Relaxed surfaces of CdI2Se3 (P-1)

Miller indices refer to the conventional cell with roughly a = 7.2 Å, b = 7.8 Å, c = 8.4 Å, alpha = 100.6°, beta = 106.8°, gamma = 76.5°. A slab's termination, or an adsorbate's site, needn't be the most stable one. Unless it was free, the lattice is the bulk crystal's, which may come from another functional.

A (010) slab (4 Cd, 8 I and 12 Se atoms), relaxed in r2SCAN with the first 8 atoms held:
24
Lattice="7.1912 0 0 2.4246 8.0247 0 0 0 28.6408" pbc="T T F"
Se 3.252 0.015 12.018
Cd 3.896 5.797 12.25
Se 2.01 2.034 12.347
I 4.936 3.695 13.881
I 2.986 7.196 14.76
Se 3.487 0.832 16.294
Cd 4.026 5.094 16.391
Se 2.245 2.851 16.623
I 8.429 5.978 6.967
Se 1.794 0 8.608
Se 7.731 2 8.99
Cd 1.957 4.49 9.079
Se 3.806 0.257 9.717
I 4.709 4.461 9.717
Se 7.18 1.652 11.268
I 8.299 5.491 11.62
I 6.814 5.4 17.021
Se 5.509 1.214 17.373
Se 1.691 2.609 18.924
I 3.213 6.43 18.924
Cd 5.965 6.402 19.562
Se 4.958 0.867 19.65
Se 3.703 2.867 20.033
I 6.684 4.913 21.673

A (110) slab (4 Cd, 8 I and 12 Se atoms), relaxed in r2SCAN:
24
Lattice="8.383 0 0 -0.6353 9.302 0 0 0 27.416" pbc="T T F"
I 0.472 1.08 7.355
Se 3.515 8.688 8.626
Se 4.093 6.539 9.419
Cd 0.716 8.893 9.398
I -0.043 6.163 9.72
Se 5.729 0.674 9.859
Se 3.18 6.548 11.552
I 0.658 0.436 11.989
Se 4.925 0.685 12.033
Cd 7.441 6.926 12.312
Se 4.74 7.805 12.848
I 6.143 4.287 12.941
I 0.859 6.415 14.475
Se 2.262 2.897 14.568
Cd 7.943 3.776 15.104
Se 2.712 0.715 15.383
I 6.979 0.964 15.427
Se 3.822 4.154 15.864
Se 1.908 0.726 17.557
I 7.045 4.539 17.696
Cd 6.286 1.809 18.018
Se 2.909 4.163 17.997
Se 3.487 2.015 18.79
I 7.165 0.32 20.061

A (10-2) slab (6 Cd, 12 I and 18 Se atoms), relaxed in r2SCAN with the first 24 atoms held:
36
Lattice="7.8467 0 0 1.8153 14.2861 0 0 0 27.5159" pbc="T T F"
I 1.332 5.298 11.087
Cd 6.801 7.145 11.141
I 4.422 8.994 11.089
Se 2.258 12.272 11.211
Se 5.926 0.701 11.326
Se 1.647 1.507 11.536
Se 8.015 12.779 12.207
Se 3.736 13.585 12.417
Se 7.404 2.014 12.532
Cd 2.861 7.141 12.603
I 5.24 5.292 12.654
I 8.33 8.988 12.656
I 4.286 0.514 14.986
I 3.011 11.104 14.984
Cd 8.48 12.951 15.038
Se 2.122 3.792 15.108
Se 7.606 6.507 15.223
Se 3.326 7.313 15.433
Se 7.879 4.299 16.104
Se 3.6 5.105 16.314
Se 1.237 7.82 16.429
Cd 4.54 12.947 16.499
I 0.347 0.508 16.553
I 6.92 11.098 16.551
I 3.429 2.32 5.184
I 9.203 13.684 5.632
Cd 5.415 1.079 6.801
Cd 1.478 1.088 6.86
I 7.347 2.813 7.971
I 5.284 14.065 8.431
Se 3.774 9.535 18.964
Se 9.225 12.204 19.072
Se 4.927 13.008 19.378
Se 1.715 10.056 19.962
Se 5.297 10.804 20.18
Se 2.849 13.5 20.373

A (13-1) slab (10 Cd, 20 I and 30 Se atoms), relaxed in r2SCAN with the first 26 atoms held:
60
Lattice="9.3337 0 0 1.5696 18.1398 0 0 0 29.0153" pbc="T T F"
Se 5.335 5.833 11.705
Se 2.239 2.837 12.15
I 2.569 13.272 12.35
Se 8.296 10.07 12.568
Cd 6.339 1.86 12.677
Se 5.926 9.899 12.852
I 2.299 8.681 13.022
I 8.947 5.608 13.413
Se 5.32 4.389 13.583
Cd 4.907 12.429 13.758
Se 2.95 4.219 13.867
I 8.677 1.016 14.085
Se 9.007 11.452 14.285
Se 5.911 8.456 14.73
I 4.672 0.751 14.93
Se 2.635 15.689 15.148
Cd 0.678 7.479 15.257
Se 9.598 15.518 15.432
I 5.971 14.299 15.602
I 3.286 11.227 15.993
Se 8.993 10.008 16.163
Cd 8.58 18.048 16.338
Se 6.623 9.838 16.447
I 3.016 6.635 16.665
Se 3.346 17.07 16.865
Se 9.584 14.074 17.311
I 4.848 2.163 6.991
Se 2.654 17.65 7.356
I 4.035 13.769 7.584
Se 9.641 17.291 7.599
Cd 6.556 1.191 8.831
I 9.049 7.731 9.228
Se 9.633 15.591 9.243
Se 1.856 0.463 9.296
Se 4.595 4.508 9.946
Cd 4.197 14.239 10.188
Se 2.245 4.321 10.289
I 7.952 3.025 10.433
Se 3.28 16.918 10.982
I 6.838 17.951 10.984
Se 10.245 16.772 11.151
Cd 1.107 6.775 11.296
I 6.593 13.619 11.556
I 8.326 6.288 17.459
Cd 4.478 13.132 17.719
Se 4.674 3.135 17.864
I 8.081 1.957 18.031
Se 2.305 2.989 18.033
I 6.967 16.882 18.582
Se 3.34 15.586 18.727
Cd 1.388 5.669 18.828
Se 10.323 15.399 19.069
Se 2.159 1.304 19.719
Se 5.286 4.317 19.772
I 5.87 12.176 19.788
Cd 6.793 0.577 20.184
Se 5.278 2.616 21.416
I 1.55 6.139 21.431
Se 2.931 2.257 21.659
I 10.071 17.744 22.024

A (02-1) slab (8 Cd, 16 I and 24 Se atoms), relaxed in r2SCAN with the first 22 atoms held:
48
Lattice="7.1912 0 0 3.0168 16.8858 0 0 0 29.3777" pbc="T T F"
Se 6.138 4.394 11.844
I 1.229 1.112 12.04
Se 2.837 6.139 11.987
I 3.578 10.858 12.269
Cd 4.618 8.248 12.785
Cd 3.896 1.02 12.995
I 7.953 15.296 13.511
I 7.285 8.156 13.741
Se 5.677 3.129 13.793
Se 2.376 4.874 13.936
Se 6.504 11.655 14.385
Se 4.435 4.786 14.993
Se 8.563 11.568 15.442
I 3.653 8.285 15.637
Se 5.262 13.312 15.584
I 2.986 1.145 15.866
Cd 7.043 15.421 16.382
Cd 6.32 8.193 16.593
I 7.36 5.583 17.109
I 9.71 15.329 17.338
Se 8.101 10.302 17.391
Se 4.801 12.047 17.534
Se 4.902 14.459 6.909
I 2.233 11.148 7.748
Se 6.897 13.921 7.926
I 1.483 3.528 8.084
Se 3.717 16.038 8.249
Cd 2.224 1.303 9.376
Cd 4.206 10.631 9.486
Se 6.312 12.633 9.843
I 5.526 8.202 9.859
I 4.898 0.893 10.092
Se 3.171 14.651 10.09
Se 4.093 4.512 10.76
Se 5.235 14.352 11.102
Se 5.703 2.089 18.276
Se 6.846 11.929 18.618
Se 0.576 1.79 19.287
I 6.041 15.548 19.286
Se 4.626 3.808 19.535
I 5.413 8.239 19.518
Cd 6.733 5.81 19.892
Cd 8.714 15.138 20.002
Se 7.222 0.403 21.129
I 9.455 12.913 21.293
Se 4.042 2.521 21.451
I 1.515 5.293 21.63
Se 6.037 1.982 22.469

A (011) slab (6 Cd, 12 I and 18 Se atoms), relaxed in r2SCAN with the first 21 atoms held:
36
Lattice="7.1912 0 0 -2.9342 11.745 0 0 0 32.4276" pbc="T T F"
I 0.561 6.968 12.362
Se 3.487 9.226 12.465
Se -1.645 10.163 12.962
Se 4.718 0.529 13.347
Se 6.777 1.466 13.844
I 2.511 3.724 13.947
Se -2.107 11.455 14.894
Cd 1.602 6.412 14.964
I 4.268 7.254 15.426
I 0.637 9.047 16.055
Cd 3.303 9.889 16.517
Se -0.179 4.847 16.587
I 5.328 0.832 17.534
Se 1.062 3.09 17.637
Se 3.121 4.027 18.134
Se -0.641 6.138 18.519
Se 1.418 7.075 19.016
I 4.344 9.334 19.119
Cd 6.368 0.276 20.136
Se 2.66 5.319 20.066
I 1.844 1.118 20.598
I 5.345 0.004 7.659
Cd 6.482 1.455 9.562
I 1.976 2.303 9.765
I 5.479 3.701 10.966
Se 2.293 11.006 11.423
Cd 1.003 4.219 11.626
I 5.42 2.962 21.209
Cd 0.922 3.626 21.616
Se 1.628 10.535 21.893
Se 2.765 8.604 22.715
Se -2.252 9.395 23.007
I 1.718 4.928 23.834
Se 4.397 0.061 23.884
Se 6.583 0.818 24.175
Se -2.42 10.661 24.973

A (011) slab (8 Cd, 16 I and 24 Se atoms), relaxed in r2SCAN with the first 20 atoms held:
48
Lattice="7.1912 0 0 -2.9342 11.745 0 0 0 37.5995" pbc="T T F"
Se -2.107 11.455 14.894
Cd 1.602 6.412 14.964
I 4.268 7.254 15.426
I 0.637 9.047 16.055
Cd 3.303 9.889 16.517
Se -0.179 4.847 16.587
I 5.328 0.832 17.534
Se 1.062 3.09 17.637
Se 3.121 4.027 18.134
Se -0.641 6.138 18.519
Se 1.418 7.075 19.016
I 4.344 9.334 19.119
Cd 6.368 0.276 20.136
Se 2.66 5.319 20.066
I 1.844 1.118 20.598
I 5.403 2.912 21.227
Cd 0.879 3.754 21.689
Se 1.653 10.456 21.759
I -0.031 6.441 22.706
Se 2.895 8.7 22.809
I 5.308 0.242 7.619
Cd 6.46 1.582 9.599
I 1.978 2.376 9.728
I 5.486 3.733 11.168
Se 2.428 11.055 11.308
Cd 1.067 4.22 11.653
I 0.871 6.998 12.212
Se 3.781 9.306 12.18
Se -1.461 10.326 12.906
Se 4.71 0.337 13.334
Se 6.679 1.434 13.924
I 2.383 3.621 14.065
Se -2.234 9.674 23.239
Se 1.157 11.734 23.693
Se 6.132 0.944 24.252
I 1.911 3.216 24.294
Se -2.706 10.918 25.2
Cd 1.003 5.861 25.333
I 3.756 6.627 25.82
I 0.13 8.523 26.394
Cd 2.846 9.143 26.783
Se -0.758 4.354 27.135
Se 0.397 2.417 27.917
Se 2.582 3.202 28.158
I 3.65 10.489 28.973
Se -0.868 5.624 29.131
Se 1.328 6.371 29.367
Se 2.465 4.463 30.13

A (01-3) slab (10 Cd, 20 I and 30 Se atoms), relaxed in r2SCAN with the first 35 atoms held:
60
Lattice="7.1912 0 0 -3.0726 23.2875 0 0 0 30.6799" pbc="T T F"
Cd 5.72 9.547 11.719
Se 5.772 1.654 12.192
I 1.196 8.75 12.255
I 1.271 4.514 12.407
Se 2.238 22.632 12.452
Se -1.418 17.645 12.758
Se 4.297 21.76 13.056
I 4.68 11.603 13.407
Se 0.641 16.773 13.362
I 4.755 7.368 13.559
Se 0.179 14.464 13.623
Cd 0.231 6.571 14.095
Cd 0.361 2.377 14.327
Se 4.531 17.771 14.8
I 3.028 1.58 14.863
I 0.031 20.632 15.015
Se 4.07 15.462 15.061
Se 0.414 10.475 15.366
Se -1.062 14.59 15.665
I 6.512 4.433 16.016
Se 2.473 9.603 15.97
I 6.588 0.198 16.168
Se 2.012 7.294 16.231
Cd -1.009 22.688 16.704
Cd -0.879 18.494 16.936
Se -0.827 10.601 17.408
I 1.788 17.697 17.472
I 1.863 13.462 17.624
Se 5.902 8.292 17.669
Se 2.247 3.305 17.975
Se 0.77 7.42 18.273
Se 4.306 2.433 18.579
I -1.919 20.551 18.624
Se 3.844 0.124 18.839
I -1.844 16.315 18.776
I 4.28 18.554 7.588
I 1.318 22.177 8.218
I 5.269 10.802 9.299
Cd 3.261 20.654 9.255
I -1.035 15.274 9.606
Cd 3.73 16.733 9.712
Se 6.972 1.534 10.132
Se 1.797 0.515 10.53
I 2.382 14.339 10.605
Se -1.783 21.503 10.933
Cd 4.894 13.126 10.991
I 2.487 18.77 11.261
Cd 0.753 15.458 19.345
Cd 1.18 11.416 19.468
Se 1.092 3.399 20.031
Se 0.578 1.126 20.267
I 3.207 9.856 20.275
Se 0.925 19.362 20.642
Se 2.609 0.162 20.871
I -0.244 13.155 21.123
Se 3.002 18.461 21.244
Se 2.501 16.156 21.467
Se -0.246 19.419 22.68
Se -0.79 17.144 22.867
Se 1.222 16.155 23.471

A (01-3) slab (14 Cd, 28 I and 42 Se atoms), relaxed in r2SCAN with the first 35 atoms held:
84
Lattice="7.1912 0 0 -3.0726 23.2875 0 0 0 35.8968" pbc="T T F"
Cd 0.361 2.377 14.327
Se 4.531 17.771 14.8
I 3.028 1.58 14.863
I 0.031 20.632 15.015
Se 4.07 15.462 15.061
Se 0.414 10.475 15.366
Se -1.062 14.59 15.665
I 6.512 4.433 16.016
Se 2.473 9.603 15.97
I 6.588 0.198 16.168
Se 2.012 7.294 16.231
Cd -1.009 22.688 16.704
Cd -0.879 18.494 16.936
Se -0.827 10.601 17.408
I 1.788 17.697 17.472
I 1.863 13.462 17.624
Se 5.902 8.292 17.669
Se 2.247 3.305 17.975
Se 0.77 7.42 18.273
Se 4.306 2.433 18.579
I -1.919 20.551 18.624
Se 3.844 0.124 18.839
I -1.844 16.315 18.776
Cd 0.823 15.518 19.312
Cd 0.954 11.324 19.544
Se 1.005 3.431 20.017
I 3.62 10.527 20.08
I 3.696 6.292 20.232
Se 0.544 1.122 20.278
Se 1.006 19.422 20.583
Se 2.603 0.25 20.881
I -0.087 13.381 21.232
Se 3.065 18.551 21.187
I -0.011 9.145 21.385
Se 2.604 16.241 21.448
I -2.152 18.58 7.26
I 1.392 21.713 8.192
I 3.027 13.982 8.266
Cd 4.353 16.408 8.924
I 5.526 10.146 9.044
Cd 3.427 20.177 9.007
I -0.546 15.038 9.884
Cd 4.952 12.759 9.958
Se -0.153 1.3 10.063
Se 1.844 0.217 10.407
I 2.792 17.979 10.715
Se -1.793 21.219 10.814
Cd 5.686 9.461 11.804
Se 5.881 1.461 12.138
I 1.139 4.456 12.334
I 1.186 8.779 12.252
Se 2.231 22.471 12.431
I 4.55 11.931 12.674
Se -1.326 17.694 12.825
Se 4.285 21.503 12.91
I 4.697 7.294 13.334
Se 0.689 16.807 13.577
Se 0.182 14.526 13.682
Cd 0.196 6.525 14.02
Cd 2.657 8.349 21.927
Cd 2.786 4.146 22.159
I 5.441 3.339 22.692
Se -0.129 19.616 22.695
I 2.658 22.513 22.665
Se -0.639 17.315 23.052
Se 2.788 12.254 23.264
Se 1.388 16.329 23.496
I 1.713 6.203 23.814
Se 4.897 11.41 23.841
I 1.798 1.958 23.988
Se 4.458 9.098 24.074
Cd 4.443 1.098 24.471
Cd 1.983 20.402 24.46
Se 1.641 12.278 25.315
I 4.005 18.905 25.391
Se 1.173 9.989 25.518
Se 4.616 5.105 25.855
Se 3.229 9.074 26.108
I 0.564 22.097 26.212
Se -0.519 4.165 26.47
Se 6.129 1.869 26.669
Se 3.431 5.17 27.882
Se 2.836 2.906 28.043
Se 4.822 1.868 28.652

A (11-3) slab (8 Cd, 16 I and 24 Se atoms), relaxed in r2SCAN with the first 18 atoms held:
48
Lattice="9.3236 0 0 -2.5048 17.0637 0 0 0 25.6152" pbc="T T F"
Se 3.367 6.373 11.402
Se 5.481 7.442 11.35
Cd 2.33 12.384 11.408
Se 4.899 2.968 11.519
Se 7.013 4.037 11.467
Cd 5.546 15.09 11.461
I 5.034 12.58 12.726
I -1.033 15.293 12.681
Se 6.669 5.922 12.767
Se -0.422 9.692 12.848
I 7.28 0.322 12.934
I 1.213 3.035 12.89
Se -0.766 11.578 14.148
Se 1.348 12.647 14.096
Cd 0.702 0.525 14.154
Cd 3.917 3.231 14.207
Se 2.88 9.242 14.213
Se 0.766 8.173 14.265
I 6.412 4.743 7.234
Se 5.158 16.215 7.359
I 7.336 9.322 7.483
Se -0.137 2.257 8.556
Se -0.773 16.098 8.634
Se 7.193 1.009 8.652
Cd 6.894 6.831 8.833
Se 6.54 14.869 8.752
Cd 0.214 9.721 9.232
I 3.001 10.162 9.655
Se 1.228 0.915 9.934
Se 3.654 4.462 10.149
I 0.06 7.024 10.224
I 2.806 14.892 10.222
I -0.485 12.233 10.276
I 6.732 3.381 15.339
I 3.441 0.723 15.394
I 6.188 8.591 15.391
Se 2.594 11.152 15.467
Se 5.02 14.7 15.681
I 3.246 5.453 15.96
Cd 6.034 5.894 16.383
Cd -0.646 8.784 16.783
Se 9.031 0.745 16.863
Se -0.945 14.606 16.963
Se 4.516 16.581 16.981
Se 6.384 13.358 17.06
I 8.235 6.292 18.132
Se -1.415 16.463 18.257
I -0.165 10.872 18.381

A (1-13) slab (10 Cd, 20 I and 30 Se atoms), relaxed in r2SCAN with the first 28 atoms held:
60
Lattice="11.8169 0 0 4.6593 16.7417 0 0 0 28.8486" pbc="T T F"
Se 4.374 1.199 12.234
Se 2.14 1.808 12.211
Se 11.274 5.123 12.343
Se 5.693 16.511 12.694
Se 10.168 3.084 12.826
Se 7.933 3.692 12.804
Cd 12.577 10.377 13.447
I 6.059 12.665 13.431
I 7.243 8.171 13.521
I 3.398 9.378 13.724
I 4.582 4.884 13.814
Cd 9.881 7.172 13.798
Se 14.525 13.857 14.442
Se 12.291 14.465 14.419
Se 4.949 1.038 14.551
Se 11.184 12.427 14.902
Se 8.501 15.741 15.034
Se 6.267 16.35 15.012
I 11.551 8.581 15.639
I 12.735 4.086 15.729
Cd 6.252 6.293 15.655
I 8.89 5.294 15.932
I 10.074 0.8 16.022
Cd 3.556 3.088 16.006
Se 8.2 9.772 16.65
Se 5.965 10.381 16.627
Se 15.099 13.695 16.759
Se 4.859 8.342 17.11
I 10.421 1.843 7.702
I 5.654 0.925 8.172
Cd 8.278 1.493 9.219
I 7.052 15.341 9.323
I 6.092 10.721 9.623
Se 8.523 5.83 9.946
Se 10.743 5.241 10.023
Cd 9.821 15.83 10.279
Se 7.319 3.861 10.512
Cd 7.214 13.019 10.851
I 13.698 12.285 11.248
I 9.995 13.164 11.271
I 12.528 16.543 11.431
I 10.942 8.986 11.619
Cd 4.33 11.111 11.753
Se 13.999 11.636 17.226
Se 11.76 12.192 17.203
I 5.243 4.481 17.833
Cd 11.855 2.077 17.897
Cd 13.629 15.931 18.075
I 2.685 1.225 18.173
I 10.967 15.994 18.313
Se 11.364 6.121 18.9
Se 1.812 5.554 19.031
Se 8.679 9.645 18.959
Se 10.3 4.035 19.273
Se 7.644 7.597 19.43
Se 5.375 8.115 19.418
I 15.525 16.698 19.96
Se 2.175 5.312 21.342
Se 10.708 3.721 21.59
Se 1.159 3.228 21.673

A (1-13) slab (16 Cd, 32 I and 48 Se atoms), relaxed in r2SCAN with the first 31 atoms held:
96
Lattice="11.8169 0 0 4.6593 16.7417 0 0 0 35.4728" pbc="T T F"
Se 8.501 15.741 15.034
I 11.551 8.581 15.639
I 12.735 4.086 15.729
Cd 6.252 6.293 15.655
I 8.89 5.294 15.932
I 10.074 0.8 16.022
Cd 3.556 3.088 16.006
Se 8.2 9.772 16.65
Se 5.965 10.381 16.627
Se 15.099 13.695 16.759
Se 4.859 8.342 17.11
Se 13.993 11.657 17.243
Se 11.758 12.265 17.22
I 5.225 4.496 17.847
I 6.409 0.002 17.937
Cd 11.743 2.208 17.863
I 2.564 1.209 18.14
I 8.407 13.457 18.23
Cd 13.706 15.745 18.214
Se 11.457 6.296 18.835
Se 1.874 5.688 18.858
Se 8.774 9.611 18.967
Se 10.35 4.258 19.318
Se 5.433 8.181 19.428
Se 7.667 7.572 19.451
I 10.716 0.412 20.055
I 4.743 12.659 20.145
Cd 10.077 14.865 20.072
I 12.715 13.867 20.349
I 13.899 9.372 20.438
Cd 7.381 11.66 20.422
I 9.899 2.249 7.417
I 5.338 1.119 8.321
Cd 8.034 1.669 9.214
I 6.922 15.272 9.37
I 6.131 10.539 9.805
Se 10.582 5.179 9.985
Se 8.397 5.899 9.986
Cd 9.678 15.908 10.355
Se 7.11 4.003 10.608
Cd 7.247 12.921 10.814
I 10.031 13.209 11.181
I 13.811 12.086 11.345
I 12.547 16.577 11.323
I 10.892 8.929 11.591
Cd 4.445 10.903 12.04
Se 4.511 1.336 12.188
Se 2.214 1.862 12.194
Se 11.156 5.032 12.292
Se 5.842 16.577 12.733
Se 9.979 3.031 12.773
Se 7.78 3.798 12.884
Cd 12.614 10.27 13.389
I 6.118 12.747 13.441
I 7.207 8.132 13.51
I 3.346 8.951 13.71
I 4.534 4.889 13.837
Cd 9.865 7.186 13.773
Se 14.539 13.857 14.44
Se 12.289 14.414 14.392
Se 5.018 0.965 14.524
Se 11.218 12.365 14.889
Se 6.272 16.499 15.041
Se 7.405 1.592 21.036
Se 5.169 2.236 21.019
Se 2.442 5.507 21.186
Se 4.076 0.208 21.57
Se 10.913 4.099 21.635
Se 1.322 3.472 21.655
I 10.237 8.591 22.343
Cd 3.757 10.754 22.288
I 9.048 13.096 22.262
I 7.522 5.482 22.414
I 6.412 9.798 22.555
Cd 12.864 7.574 22.652
Se 15.267 14.899 23.284
Se 7.918 1.608 23.367
Se 5.713 14.287 23.352
Se 14.189 12.849 23.758
Se 4.635 0.02 23.874
Se 11.552 16.286 23.949
Cd 6.359 3.833 24.403
Cd 9.273 6.633 24.444
I 2.746 8.964 24.463
I 3.707 3.941 24.726
I 11.9 5.703 24.769
Se 8.886 10.707 25.517
Se 11.148 10.12 25.625
Se 6.158 14.127 25.653
Se 7.803 8.63 25.887
Se 5.127 12.068 26.102
Se 14.68 12.597 26.068
I 8.149 4.613 26.418
Se 11.527 9.873 27.931
Se 8.24 8.293 28.198
Se 10.506 7.792 28.262

A (12-1) slab (6 Cd, 12 I and 18 Se atoms), relaxed in r2SCAN with the first 18 atoms held:
36
Lattice="9.3337 0 0 -2.1029 12.7841 0 0 0 25.6003" pbc="T T F"
Se 5.206 4.701 10.772
I -0.501 5.93 10.851
Se -1.152 10.47 10.924
Se 2.836 4.477 11.016
I 2.184 9.018 11.088
Se 5.812 10.246 11.167
I 4.557 0.866 11.357
Cd 4.793 12.54 12.565
Se 5.797 8.453 12.716
Se -0.441 11.477 12.884
Cd 0.564 7.389 13.035
I 2.902 6.279 14.244
Se -0.455 9.684 14.433
I 3.172 10.912 14.512
Se 4.623 2.668 14.585
I 7.96 1.216 14.749
Se 6.508 9.46 14.677
Se 2.253 2.444 14.828
I 6.075 2.304 6.793
Se 4.542 6.037 7.349
I -0.775 8.991 7.397
Se 2.208 5.642 7.574
Se 2.197 3.691 8.917
Cd 0.853 7.636 9.039
Cd 6.178 2.245 9.441
Se 5.285 6.666 9.431
I 8.579 1.405 10.681
I 8.214 5.74 14.919
Se 2.174 0.48 16.169
Cd 1.281 4.901 16.159
Cd 4.504 12.293 16.561
Se 5.262 3.454 16.683
Se 5.251 1.503 18.026
I 6.132 10.939 18.203
Se 2.918 1.108 18.251
I 1.384 4.841 18.808

A (11-2) slab (6 Cd, 12 I and 18 Se atoms), relaxed in r2SCAN with the first 12 atoms held:
36
Lattice="9.3236 0 0 1.6284 12.1725 0 0 0 25.265" pbc="T T F"
Cd 3.917 1.903 11.039
Se 8.902 8.504 11.173
I 5.034 11.345 11.705
Se 10.09 6.704 12.21
I 6.663 1.826 12.274
Se 2.88 7.757 12.401
Se 8.558 10.049 12.864
I 3.147 3.808 12.991
Se 10.672 11.101 13.055
I 6.404 6.461 13.56
Se 2.536 9.301 14.092
Cd 5.892 3.73 14.226
I 8.914 6.833 7.341
Se 3.511 4.19 7.428
Cd 9.999 9.108 8.123
I 3.371 9.748 8.286
Se 4.802 2.419 8.361
Se 6.925 3.435 8.529
I 8.972 11.522 9.031
Se 3.281 5.702 9.168
Se 5.413 6.687 9.303
I 1.167 2.111 9.797
Se 6.585 4.916 10.311
Cd 2.418 11.575 10.321
Cd 9.02 6.231 14.944
Se 3.224 0.717 14.954
I 8.643 3.522 15.468
Se 6.025 11.119 15.962
Se 8.157 12.104 16.097
I 2.466 6.284 16.234
Se 2.885 2.199 16.736
Se 5.008 3.215 16.904
I 8.067 8.058 16.979
Cd 1.439 8.698 17.142
Se 6.298 1.444 17.837
I 2.524 10.973 17.924

A (01-1) slab (4 Cd, 8 I and 12 Se atoms), relaxed in r2SCAN with the first 10 atoms held:
24
Lattice="7.1912 0 0 0.5922 10.3573 0 0 0 24.2944" pbc="T T F"
Se 5.902 10.219 10.279
Cd 0.361 3.425 10.371
I 6.512 6.052 10.794
I 3.028 3.007 11.236
Se 0.77 9.77 11.24
I 6.588 2.47 13.059
Se 2.247 6.065 13.055
I 3.696 9.782 13.5
Cd 2.063 2.052 13.923
Se 4.306 5.616 14.016
I 5.155 7.864 6.687
Se 7.072 0.69 7.189
I 1.323 4.469 7.639
Se 1.895 0.081 8.118
Cd 7.163 6.864 8.141
Se 5.8 1.74 8.903
Se 1.947 8.586 9.504
Se 1.07 7.249 14.791
Se 3.816 3.737 15.391
Se 0.53 5.396 16.176
Cd 3.045 8.971 16.153
I 1.102 1.008 16.656
Se 2.544 4.787 17.106
I 5.053 7.971 17.607

A (120) slab (6 Cd, 12 I and 18 Se atoms), relaxed in r2SCAN with the first 18 atoms held:
36
Lattice="8.383 0 0 -2.7152 14.4342 0 0 0 29.5821" pbc="T T F"
Se 3.774 2.079 12.649
Se 2.289 8.4 12.674
Cd -0.373 2.74 12.942
Cd -0.373 9.421 13.03
Se 5.348 3.761 13.298
Se 3.863 10.082 13.323
I 6.934 0.338 14.41
Se 2.669 6.876 14.448
I 7.033 6.983 14.503
I -1.476 11.039 15.079
Se 2.889 11.146 15.134
I 1.338 3.25 15.172
Se 1.694 7.941 16.259
Se 0.209 14.261 16.284
Cd 0.262 0.848 16.64
Cd 5.93 8.601 16.552
Se 4.498 1.509 16.933
Se 3.268 9.622 16.908
I 0.738 3.773 6.976
Se 4.234 2.661 9.083
Cd 1.425 3.307 9.505
Se 5.788 4.373 9.648
I -1.093 9.787 10.498
Se 4.761 1.109 10.784
I 0.627 0.982 10.919
I 0.636 5.156 11.485
Se 4.931 5.34 11.565
Se 0.626 12.682 18.018
I 4.921 12.866 18.097
I 7.645 2.606 18.663
Se 3.511 2.479 18.798
I 6.65 8.236 19.084
Se -0.231 13.649 19.934
Cd 6.847 0.281 20.077
Se 4.038 0.927 20.5
I 4.819 14.249 22.606

A (120) slab (10 Cd, 20 I and 30 Se atoms), relaxed in r2SCAN with the first 18 atoms held:
60
Lattice="8.383 0 0 -2.7152 14.4342 0 0 0 36.8023" pbc="T T F"
Se 1.694 7.941 16.259
Se 0.209 14.261 16.284
Cd 0.262 0.848 16.64
Cd 5.93 8.601 16.552
Se 4.498 1.509 16.933
Se 3.268 9.622 16.908
I 4.854 6.199 18.02
Se 0.589 12.737 18.058
I 4.953 12.844 18.113
I 7.543 2.466 18.689
Se 3.524 2.574 18.744
I -0.741 9.111 18.782
Se 0.844 5.688 19.894
Se -0.385 13.802 19.869
Cd 6.566 0.029 20.162
Cd 6.565 6.709 20.25
Se 3.903 1.05 20.518
Se 2.418 7.37 20.543
I 0.518 3.821 6.938
Se 4.213 2.917 8.855
Cd 1.39 3.371 9.418
Se 5.799 4.574 9.502
Se 4.763 1.244 10.427
I 6.564 9.256 10.69
I 0.641 0.997 10.815
I 0.685 5.167 11.465
Se 4.995 5.44 11.493
Se 3.827 2.087 12.377
Se 2.165 8.46 12.663
Cd -0.314 2.714 12.873
Se 5.395 3.733 13.099
Cd -0.628 8.989 13.08
Se 3.712 10.182 13.265
I 6.892 0.389 14.421
Se 2.65 6.926 14.406
I 7.018 6.736 14.664
I -1.406 10.924 15.002
I 1.404 3.179 15.106
Se 2.868 11.191 15.172
Se 1.245 4.119 21.63
I 2.708 12.132 21.697
I 5.519 4.387 21.8
I 5.478 8.574 22.138
I -0.064 0.488 22.381
Se 1.462 8.384 22.396
Se 0.401 5.128 23.537
Cd 4.741 6.321 23.722
Se -1.283 11.577 23.703
Cd 4.426 12.596 23.93
Se 1.947 6.851 24.139
Se 0.285 13.223 24.425
Se -0.883 9.87 25.309
I 3.427 10.144 25.337
I 3.472 14.314 25.987
I 5.932 6.054 26.112
Se -0.651 14.067 26.375
Se -1.686 10.737 27.301
Cd 2.723 11.94 27.384
Se -0.101 12.394 27.947
I 3.594 11.49 29.865

A (22-1) slab (8 Cd, 16 I and 24 Se atoms), relaxed in r2SCAN with the first 18 atoms held:
48
Lattice="9.3236 0 0 -2.9909 15.9413 0 0 0 28.0667" pbc="T T F"
Se 3.451 7.77 11.574
I 0.156 12.731 12.06
Cd 0.355 5.002 12.273
Cd 2.902 11.783 12.855
I 3.1 4.054 13.068
Se -0.195 9.014 13.553
Se -2.225 15.293 13.619
I 5.606 10.748 13.693
Se 3.107 7.61 13.859
Se 8.902 1.345 14.208
Se 1.919 9.602 14.447
I 3.413 14.148 14.374
Se -0.111 15.881 14.513
I -0.415 4.9 14.999
Cd 6.117 13.113 15.212
Cd 2.33 3.953 15.794
I -0.462 12.165 16.007
Se 8.558 1.184 16.492
I 5.579 3.951 7.478
I -0.284 10.98 7.805
Se 1.68 14.882 7.971
Se 3.343 0.796 8.64
Se 3.824 15.645 8.617
Cd 1.191 12.491 9.448
Cd 6.713 3.631 9.857
I 3.827 11.763 10.146
I 0.017 2.717 10.506
Se 1.329 7.185 10.698
Se 3.376 0.845 10.94
Se 3.723 15.464 10.934
Se 0.111 9.159 11.256
I 6.938 5.909 11.532
Se 5.572 1.514 11.568
I 5.072 3.045 16.535
Se 6.437 7.44 16.499
Se -0.416 15.737 16.811
Se -0.69 8.11 17.126
Se 5.296 9.432 17.133
Se 1.357 1.769 17.368
I 2.669 6.238 17.56
I 5.191 13.133 17.92
Cd 5.296 5.323 18.21
Cd -1.496 12.405 18.619
Se -0.657 8.159 19.427
Se 5.194 9.25 19.449
Se 7.339 10.013 20.095
I -0.022 13.916 20.262
I 6.43 5.003 20.589
